Relaxed crystal structures

Ag2BrCl (R-3m), relaxed in r2SCAN+rVV10:
{"group": "R-3m", "cell": {"a": 3.986, "c": 19.324}, "sites": [["Cl", "3a", 0, 0, 0], ["Br", "3b", 0, 0, 0.5], ["Ag", "6c", 0, 0, 0.2539]]}

NaAgBr2 (R-3m), relaxed in r2SCAN+rVV10:
{"group": "R-3m", "cell": {"a": 4.139, "c": 19.903}, "sites": [["Ag", "3a", 0, 0, 0], ["Na", "3b", 0, 0, 0.5], ["Br", "6c", 0, 0, 0.2522]]}

LiAgI2 (R-3m), relaxed in r2SCAN+rVV10:
{"group": "R-3m", "cell": {"a": 4.273, "c": 20.816}, "sites": [["Ag", "3a", 0, 0, 0], ["Li", "3b", 0, 0, 0.5], ["I", "6c", 0, 0, 0.2482]]}

NaInBr2 (R-3m), relaxed in r2SCAN+rVV10:
{"group": "R-3m", "cell": {"a": 4.282, "c": 22.802}, "sites": [["In", "3a", 0, 0, 0], ["Na", "3b", 0, 0, 0.5], ["Br", "6c", 0, 0, 0.2387]]}

NaInI2 (R-3m), relaxed in r2SCAN:
{"group": "R-3m", "cell": {"a": 4.703, "c": 23.993}, "sites": [["In", "3a", 0, 0, 0], ["Na", "3b", 0, 0, 0.5], ["I", "6c", 0, 0, 0.2418]]}

In2BrCl (Fm-3m), relaxed in r2SCAN+rVV10:
{"group": "Fm-3m", "cell": {"a": 7.7}, "sites": [["In", "8c", 0.25, 0.25, 0.25], ["Br", "4a", 0, 0, 0], ["Cl", "4b", 0.5, 0.5, 0.5]]}

LiCuCl2 (R-3m), relaxed in r2SCAN:
{"group": "R-3m", "cell": {"a": 3.628, "c": 17.5}, "sites": [["Cu", "3a", 0, 0, 0], ["Li", "3b", 0, 0, 0.5], ["Cl", "6c", 0, 0, 0.2509]]}
